Relaxed structures: R-3m TlErS2(0001) on I-42d CuInS2(101)

8 cells of TlErS2(0001) on 3 of CuInS2(101), with [1-100] along [11-1]; the film is strained by −0.8% and −4.5% in the plane and +2.2% along its normal. The learned potential PET-MAD placed the film on the substrate, for up to three pairs of terminations. DFT then relaxed up to 6 Å on each side of the interface, with the rest of the substrate held and the rest of the film rigid, and the same atoms of each slab alone.

The interface (30 Cu, 24 Er, 30 In, 108 S and 24 Tl atoms), relaxed in r2SCAN+rVV10:
216
Lattice="-2.7485 6.1944 0 -13.7427 -6.1944 0 0 0 60.48" pbc="T T F"
S -12.39 -0.529 6.544
S -6.893 -0.529 6.544
S -1.396 -0.528 6.544
S -14.881 -2.906 7.745
S -9.383 -2.906 7.745
S -6.635 3.288 7.745
In -13.353 1.217 7.829
In -7.856 1.217 7.829
In -2.358 1.217 7.829
In -10.977 -1.175 8.409
In -5.48 -1.175 8.409
In -2.731 5.019 8.409
S -12.477 -5.368 9.326
S -9.729 0.827 9.326
S -4.232 0.827 9.326
Cu -13.845 -3.522 9.684
Cu -8.348 -3.522 9.684
Cu -5.6 2.672 9.684
S -12.506 -1.733 10.328
S -7.009 -1.733 10.328
S -4.26 4.461 10.328
Cu -13.725 0.115 10.93
Cu -8.227 0.115 10.93
Cu -2.73 0.115 10.93
S -9.634 -4.272 11.44
S -6.885 1.922 11.44
S -1.388 1.922 11.44
In -10.994 -2.343 12.188
In -5.497 -2.343 12.188
In -2.749 3.852 12.188
S -14.957 -0.489 12.804
S -9.46 -0.489 12.804
S -3.963 -0.489 12.804
In -13.743 -4.83 13.42
In -10.994 1.364 13.42
In -5.497 1.364 13.42
S -12.368 -2.906 14.178
S -6.871 -2.906 14.178
S -4.123 3.289 14.178
Cu -13.743 -1.123 14.651
Cu -8.246 -1.123 14.651
Cu -2.748 -1.123 14.651
S -12.528 0.73 15.267
S -7.031 0.73 15.267
S -1.534 0.73 15.267
Cu -10.994 -3.611 15.883
Cu -8.246 2.584 15.883
Cu -2.749 2.584 15.883
S -15.117 -1.828 16.356
S -9.62 -1.828 16.356
S -4.123 -1.828 16.356
In -13.743 -6.098 17.114
In -10.994 0.097 17.114
In -5.497 0.096 17.114
S -12.209 -4.244 17.73
S -9.46 1.95 17.73
S -3.963 1.95 17.73
In -13.743 -2.391 18.346
In -8.246 -2.391 18.346
In -5.497 3.803 18.346
S -12.368 -0.467 19.105
S -6.871 -0.467 19.105
S -1.374 -0.467 19.105
Cu -10.994 -4.878 19.578
Cu -8.246 1.316 19.578
Cu -2.749 1.316 19.578
S -9.78 -3.025 20.193
S -7.031 3.17 20.193
S -1.534 3.17 20.193
Cu -10.994 -1.171 20.809
Cu -5.497 -1.171 20.809
Cu -2.749 5.023 20.809
S -15.117 0.611 21.282
S -9.62 0.611 21.282
S -4.123 0.611 21.282
In -13.743 -3.659 22.041
In -8.246 -3.659 22.041
In -5.497 2.536 22.041
S -12.209 -1.805 22.656
S -6.712 -1.805 22.656
S -3.963 4.389 22.656
In -13.743 0.048 23.272
In -8.246 0.048 23.272
In -2.749 0.048 23.272
S -9.62 -4.222 24.031
S -6.871 1.973 24.031
S -1.374 1.973 24.031
Cu -10.994 -2.439 24.504
Cu -5.497 -2.439 24.504
Cu -2.749 3.755 24.504
S -15.277 -0.586 25.12
S -9.78 -0.586 25.12
S -4.282 -0.586 25.12
Cu -13.731 -4.906 25.735
Cu -11.013 1.256 25.745
Cu -5.504 1.268 25.747
S -12.346 -3.142 26.233
S -9.633 3.04 26.194
S -4.062 2.994 26.225
In -5.384 4.976 26.855
In -8.288 -1.27 26.98
In -13.735 -1.231 26.962
S -6.767 0.62 27.566
S -12.278 0.694 27.584
S -1.185 0.656 27.606
In -8.312 2.475 28.227
In -2.836 2.414 28.349
In -11.175 -3.762 28.367
S -4.122 -1.722 28.774
S -9.807 -1.687 28.94
S -15.177 -1.747 28.959
Cu -5.193 0.319 29.099
Cu -13.463 -5.871 29.272
Cu -10.86 0.356 29.298
Cu -8.257 -2.833 29.882
Cu -5.433 3.215 29.858
Cu -13.722 -2.965 29.963
S -9.53 1.871 30.265
S -4.011 1.678 30.363
S -12.264 -4.432 30.46
Tl -12.235 -0.061 31.645
Tl -7.485 -0.499 31.71
Tl -3.711 5.116 31.729
Tl -7.159 3.347 31.956
S -9.962 -4.128 33.623
S -9.668 -0.214 33.617
S -13.468 -5.619 33.653
S -6.557 -2.507 33.713
S -13.118 -1.734 33.658
S -3.157 -0.955 33.711
S -6.233 1.31 33.719
S -2.842 2.961 33.653
Er -12.187 -3.804 35.084
Er -8.803 -2.284 35.147
Er -15.31 -1.45 35.161
Er -11.874 0.067 35.223
Er -1.888 0.926 35.152
Er -8.441 1.587 35.215
Er -4.957 3.197 35.22
Er -5.319 -0.701 35.278
S -14.36 -3.497 36.677
S -10.95 -2.003 36.683
S -7.549 -0.451 36.714
S -14.052 0.374 36.706
S -4.071 1.147 36.739
S -10.614 1.9 36.721
S -7.182 3.426 36.732
S -3.754 5.042 36.718
Tl -13.502 -5.538 38.978
Tl -10.066 -3.99 38.978
Tl -6.63 -2.441 38.978
Tl -13.158 -1.667 38.978
Tl -3.195 -0.893 38.978
Tl -9.722 -0.118 38.978
Tl -6.287 1.43 38.978
Tl -2.851 2.979 38.978
S -12.232 -3.748 41.27
S -8.796 -2.2 41.27
S -15.324 -1.425 41.27
S -5.361 -0.651 41.27
S -11.889 0.123 41.27
S -1.925 0.898 41.27
S -8.453 1.672 41.27
S -5.017 3.22 41.27
Er -14.418 -3.474 42.794
Er -10.982 -1.925 42.794
Er -7.546 -0.377 42.794
Er -14.074 0.397 42.794
Er -4.111 1.172 42.794
Er -10.638 1.946 42.794
Er -7.203 3.495 42.794
Er -3.767 5.043 42.794
S -13.513 -5.522 44.32
S -10.077 -3.974 44.32
S -6.641 -2.425 44.32
S -13.169 -1.651 44.32
S -3.206 -0.877 44.32
S -9.734 -0.102 44.32
S -6.298 1.446 44.32
S -2.862 2.995 44.32
Tl -12.242 -3.732 46.611
Tl -8.806 -2.183 46.611
Tl -15.334 -1.409 46.611
Tl -5.37 -0.634 46.611
Tl -11.898 0.14 46.611
Tl -1.935 0.914 46.611
Tl -8.463 1.688 46.611
Tl -5.027 3.237 46.611
S -14.459 -3.404 48.885
S -11.023 -1.855 48.885
S -7.587 -0.306 48.885
S -14.09 0.409 48.873
S -4.152 1.242 48.885
S -10.655 1.958 48.873
S -7.219 3.507 48.873
S -3.783 5.055 48.873
Er -13.549 -5.466 50.407
Er -10.113 -3.917 50.407
Er -6.678 -2.369 50.407
Er -3.242 -0.82 50.407
Er -13.191 -1.625 50.475
Er -9.755 -0.077 50.475
Er -6.32 1.472 50.475
Er -2.884 3.021 50.475
S -12.288 -3.672 51.972
S -8.853 -2.123 51.972
S -15.399 -1.302 52.023
S -5.417 -0.575 51.972
S -11.964 0.247 52.023
S -1.981 0.974 51.972
S -8.528 1.796 52.023
S -5.092 3.344 52.023
Tl -14.184 0.591 53.907
Tl -10.749 2.139 53.907
Tl -7.313 3.688 53.907
Tl -3.877 5.236 53.907

The strained slab of R-3m TlErS2(0001) alone (24 Er, 48 S and 24 Tl atoms), relaxed in r2SCAN+rVV10:
96
Lattice="-2.7485 6.1944 0 -13.7427 -6.1944 0 0 0 35.84" pbc="T T F"
Tl -7.599 -0.517 6.916
Tl -12.037 0.061 6.855
Tl -7.1 3.4 6.897
Tl -3.521 4.952 6.904
S -13.435 -5.643 8.802
S -9.961 -4.125 8.838
S -6.567 -2.52 8.773
S -13.081 -1.714 8.845
S -3.133 -1.002 8.774
S -9.695 -0.211 8.813
S -6.251 1.338 8.776
S -2.807 2.906 8.816
Er -12.192 -3.802 10.252
Er -8.784 -2.284 10.319
Er -15.287 -1.475 10.317
Er -5.311 -0.704 10.333
Er -1.87 0.873 10.289
Er -8.427 1.608 10.336
Er -4.955 3.171 10.337
Er -11.883 0.062 10.442
S -14.369 -3.536 11.833
S -7.513 -0.43 11.817
S -4.076 1.112 11.837
S -7.181 3.446 11.831
S -3.755 5.003 11.848
S -10.93 -2.015 11.866
S -14.066 0.359 11.893
S -10.581 1.913 11.882
Tl -13.496 -5.55 14.134
Tl -10.06 -4.001 14.134
Tl -6.624 -2.453 14.134
Tl -13.152 -1.678 14.134
Tl -3.189 -0.904 14.134
Tl -9.716 -0.13 14.134
Tl -6.281 1.419 14.134
Tl -2.845 2.967 14.134
S -12.226 -3.76 16.426
S -8.79 -2.211 16.426
S -15.318 -1.437 16.426
S -5.355 -0.663 16.426
S -11.883 0.112 16.426
S -1.919 0.886 16.426
S -8.447 1.66 16.426
S -5.011 3.209 16.426
Er -14.412 -3.486 17.95
Er -10.976 -1.937 17.95
Er -7.54 -0.389 17.95
Er -14.068 0.386 17.95
Er -4.105 1.16 17.95
Er -10.632 1.934 17.95
Er -7.197 3.483 17.95
Er -3.761 5.032 17.95
S -13.507 -5.534 19.476
S -10.071 -3.986 19.476
S -6.635 -2.437 19.476
S -13.163 -1.663 19.476
S -3.2 -0.888 19.476
S -9.727 -0.114 19.476
S -6.292 1.435 19.476
S -2.856 2.983 19.476
Tl -12.236 -3.743 21.767
Tl -8.8 -2.195 21.767
Tl -15.328 -1.42 21.767
Tl -5.364 -0.646 21.767
Tl -11.892 0.128 21.767
Tl -1.929 0.902 21.767
Tl -8.457 1.677 21.767
Tl -5.021 3.225 21.767
S -14.453 -3.415 24.041
S -11.017 -1.867 24.041
S -7.581 -0.318 24.041
S -14.084 0.398 24.029
S -4.146 1.231 24.041
S -10.649 1.946 24.029
S -7.213 3.495 24.029
S -3.777 5.044 24.029
Er -13.543 -5.478 25.563
Er -10.107 -3.929 25.563
Er -6.672 -2.38 25.563
Er -13.185 -1.637 25.63
Er -3.236 -0.832 25.563
Er -9.749 -0.088 25.63
Er -6.314 1.46 25.63
Er -2.878 3.009 25.63
S -12.282 -3.684 27.128
S -8.847 -2.135 27.128
S -5.411 -0.586 27.128
S -1.975 0.962 27.128
S -15.393 -1.313 27.179
S -11.958 0.235 27.179
S -8.522 1.784 27.179
S -5.086 3.333 27.179
Tl -14.178 0.579 29.063
Tl -10.743 2.127 29.063
Tl -7.307 3.676 29.063
Tl -3.871 5.225 29.063

The interface (30 Cu, 24 Er, 30 In, 108 S and 24 Tl atoms), relaxed in r2SCAN+rVV10:
216
Lattice="-2.7485 6.1944 0 -13.7427 -6.1944 0 0 0 61.44" pbc="T T F"
S -12.278 -4.136 6.68
S -9.529 2.058 6.68
S -4.032 2.058 6.68
Cu -13.749 -5.532 7.317
Cu -11 0.662 7.317
Cu -5.503 0.662 7.317
Cu -13.433 -2.775 7.968
Cu -7.936 -2.775 7.968
Cu -5.187 3.42 7.968
S -12.501 -0.626 8.147
S -7.004 -0.626 8.147
S -1.507 -0.626 8.147
In -11.098 -4.754 8.728
In -8.35 1.441 8.728
In -2.853 1.441 8.728
S -15.016 -2.957 9.511
S -9.519 -2.957 9.511
S -6.77 3.237 9.511
In -10.993 -1.04 10.096
In -5.496 -1.04 10.096
In -2.747 5.154 10.096
S -12.349 -5.336 10.835
S -9.6 0.859 10.835
S -4.103 0.859 10.835
Cu -13.73 -3.565 11.318
Cu -8.233 -3.566 11.318
Cu -5.484 2.629 11.318
S -12.528 -1.709 11.93
S -7.031 -1.709 11.93
S -4.282 4.486 11.93
Cu -13.743 0.145 12.546
Cu -8.246 0.145 12.546
Cu -2.749 0.145 12.546
S -9.62 -4.267 13.018
S -6.871 1.927 13.018
S -1.374 1.927 13.018
In -10.994 -2.343 13.777
In -5.497 -2.343 13.777
In -2.749 3.852 13.777
S -14.957 -0.489 14.393
S -9.46 -0.489 14.393
S -3.963 -0.489 14.393
In -13.743 -4.83 15.009
In -10.994 1.364 15.009
In -5.497 1.364 15.009
S -12.368 -2.906 15.767
S -6.871 -2.906 15.767
S -4.123 3.289 15.767
Cu -13.743 -1.123 16.24
Cu -8.246 -1.123 16.24
Cu -2.748 -1.123 16.24
S -12.528 0.73 16.856
S -7.031 0.73 16.856
S -1.534 0.73 16.856
Cu -10.994 -3.611 17.472
Cu -8.246 2.584 17.472
Cu -2.749 2.584 17.472
S -15.117 -1.828 17.945
S -9.62 -1.828 17.945
S -4.123 -1.828 17.945
In -13.743 -6.098 18.703
In -10.994 0.097 18.703
In -5.497 0.096 18.703
S -12.209 -4.244 19.319
S -9.46 1.95 19.319
S -3.963 1.95 19.319
In -13.743 -2.391 19.935
In -8.246 -2.391 19.935
In -5.497 3.803 19.935
S -12.368 -0.467 20.694
S -6.871 -0.467 20.694
S -1.374 -0.467 20.694
Cu -10.994 -4.878 21.167
Cu -8.246 1.316 21.167
Cu -2.749 1.316 21.167
S -9.78 -3.025 21.782
S -7.031 3.17 21.782
S -1.534 3.17 21.782
Cu -10.994 -1.171 22.398
Cu -5.497 -1.171 22.398
Cu -2.749 5.023 22.398
S -15.117 0.611 22.871
S -9.62 0.611 22.871
S -4.123 0.611 22.871
In -13.743 -3.659 23.63
In -8.246 -3.659 23.63
In -5.497 2.536 23.63
S -12.209 -1.805 24.245
S -6.712 -1.805 24.245
S -3.963 4.389 24.245
In -13.743 0.048 24.861
In -8.246 0.048 24.861
In -2.749 0.048 24.861
S -9.618 -4.232 25.624
S -6.88 1.984 25.618
S -1.406 1.985 25.616
Cu -11.016 -2.452 26.114
Cu -5.471 -2.388 26.115
Cu -2.807 3.749 26.149
S -15.281 -0.589 26.684
S -9.77 -0.609 26.701
S -4.263 -0.534 26.743
Cu -13.892 -5.038 27.349
Cu -11.047 1.203 27.363
Cu -5.537 1.307 27.375
S -12.455 -3.239 27.73
S -6.959 -3.134 27.709
S -4.215 3.139 27.854
In -13.719 -1.222 28.523
In -8.256 -1.155 28.607
In -2.738 -1.03 28.686
In -10.573 -3.717 29.182
S -6.683 0.61 29.24
S -12.054 0.436 29.267
S -1.218 0.78 29.324
In -7.869 2.719 29.251
In -2.649 2.722 29.744
S -15.259 -1.42 30.366
S -9.488 -2.064 30.502
S -4.121 -1.77 30.578
Tl -12.866 -1.564 32.456
Tl -9.559 0.229 32.607
Tl -6.175 1.426 32.586
Tl -2.898 2.914 32.74
S -14.305 -3.521 34.348
S -3.627 4.914 34.447
S -10.774 -1.908 34.497
S -7.405 -0.404 34.548
S -13.891 0.321 34.462
S -3.985 1.087 34.522
S -10.493 1.931 34.623
S -7.056 3.406 34.567
Er -12.052 -3.814 35.903
Er -15.153 -1.479 35.961
Er -5.21 -0.758 36.035
Er -11.749 0.075 36.044
Er -1.746 0.821 35.97
Er -8.651 -2.245 36.06
Er -8.304 1.622 36.092
Er -4.879 3.151 36.064
S -13.316 -5.622 37.458
S -9.949 -4.066 37.54
S -12.992 -1.815 37.498
S -2.992 -0.962 37.532
S -2.633 2.853 37.505
S -6.461 -2.51 37.603
S -9.563 -0.214 37.611
S -6.086 1.308 37.591
Tl -14.215 -3.614 39.811
Tl -10.78 -2.066 39.811
Tl -7.344 -0.517 39.811
Tl -13.872 0.257 39.811
Tl -3.908 1.032 39.811
Tl -10.436 1.806 39.811
Tl -7 3.354 39.811
Tl -3.565 4.903 39.811
S -12.049 -3.856 42.103
S -8.613 -2.307 42.103
S -15.141 -1.533 42.103
S -5.178 -0.759 42.103
S -11.705 0.016 42.103
S -1.742 0.79 42.103
S -8.27 1.564 42.103
S -4.834 3.113 42.103
Er -13.299 -5.678 43.627
Er -9.863 -4.13 43.627
Er -6.428 -2.581 43.627
Er -12.956 -1.807 43.627
Er -2.992 -1.033 43.627
Er -9.52 -0.258 43.627
Er -6.084 1.29 43.627
Er -2.648 2.839 43.627
S -14.204 -3.63 45.153
S -10.768 -2.082 45.153
S -7.333 -0.533 45.153
S -13.86 0.241 45.153
S -3.897 1.016 45.153
S -10.425 1.79 45.153
S -6.989 3.339 45.153
S -3.553 4.887 45.153
Tl -12.039 -3.872 47.444
Tl -8.604 -2.324 47.444
Tl -15.131 -1.549 47.444
Tl -5.168 -0.775 47.444
Tl -11.696 -0.001 47.444
Tl -1.732 0.774 47.444
Tl -8.26 1.548 47.444
Tl -4.824 3.096 47.444
S -13.258 -5.749 49.718
S -9.822 -4.2 49.718
S -6.387 -2.652 49.718
S -12.939 -1.819 49.707
S -2.951 -1.103 49.718
S -9.504 -0.271 49.707
S -6.068 1.278 49.707
S -2.632 2.827 49.707
Er -14.168 -3.686 51.24
Er -10.732 -2.138 51.24
Er -7.296 -0.589 51.24
Er -3.861 0.959 51.24
Er -13.839 0.216 51.308
Er -10.403 1.764 51.308
Er -6.967 3.313 51.308
Er -3.532 4.861 51.308
S -11.993 -3.932 52.805
S -8.557 -2.383 52.805
S -5.121 -0.835 52.805
S -1.686 0.714 52.805
S -15.066 -1.657 52.857
S -11.63 -0.108 52.857
S -8.194 1.441 52.857
S -4.759 2.989 52.857
Tl -12.845 -2 54.74
Tl -9.41 -0.452 54.74
Tl -5.974 1.097 54.74
Tl -2.538 2.646 54.74
